Relaxed point defects in PaSr2N3 (C2/m)

Each is one defect in a periodic cell, named by the atoms that it adds and removes. Nearby atoms may have rearranged, and its site needn't be the most stable one. Unless it was free, the lattice is the bulk crystal's, which may come from another functional.

One N vacancy (N29Pa10Sr20), relaxed in r2SCAN+rVV10:
59
Lattice="8.416 0 -6.0085 0 -10.9027 0 -7.3456 16.354 -5.9906" pbc="T T T"
N 2.219 8.874 -10.766
N 2.219 12.932 -10.766
Sr 3.169 0 -8.993
Sr 3.198 3.595 -8.974
Sr -0.011 5.451 -9.009
Sr 3.198 7.307 -8.974
Sr 0.014 9.12 -8.993
Sr 0.014 12.686 -8.993
N -1.844 5.451 -7.252
N 4.106 -2.031 -7.227
N 1.308 0 -7.243
N -2.222 2.027 -7.247
N 4.106 2.031 -7.227
N 0.928 3.405 -7.235
N 4.476 5.451 -7.218
N -5.407 7.472 -7.233
N 0.928 7.497 -7.235
N -2.222 8.876 -7.247
N -4.997 10.903 -7.222
N -5.407 14.333 -7.233
Sr 2.102 5.451 -6.052
Pa 5.244 -7.262 -5.991
Pa 5.244 -3.641 -5.991
Pa 2.105 -1.815 -5.987
Sr -1.037 0 -6.005
Sr 5.273 0 -6.01
Pa 2.105 1.815 -5.987
Pa -1.036 3.626 -5.997
Sr -4.185 5.451 -6.014
Pa -1.036 7.277 -5.997
Pa -4.182 9.089 -5.998
Pa -4.182 12.717 -5.998
N 6.485 -8.874 -4.784
N 6.071 -5.451 -4.758
N 6.485 -2.029 -4.784
N -3.027 3.414 -4.759
N -3.027 7.489 -4.759
N 3.281 -3.432 -4.747
N 0.126 -2.021 -4.743
N -3.381 0 -4.741
N 2.922 0 -4.747
N 0.126 2.021 -4.743
N 3.281 3.432 -4.747
N -0.226 5.451 -4.75
Sr 4.203 -9.117 -3.004
Sr 1.071 -7.221 -3.03
Sr 4.203 -5.451 -3.005
Sr 1.071 -3.682 -3.03
Sr -2.088 -1.783 -3.016
Sr 4.203 -1.786 -3.004
Sr 1.049 0 -2.994
Sr -2.088 1.783 -3.016
Sr -2.116 5.451 -3.013
N -1.157 -7.475 -1.264
N -1.157 -3.427 -1.264
N -0.781 0 -1.192
Pa -0.026 -8.982 -0.058
Pa -0.026 -1.92 -0.058
Sr -0.002 -5.451 -0.003
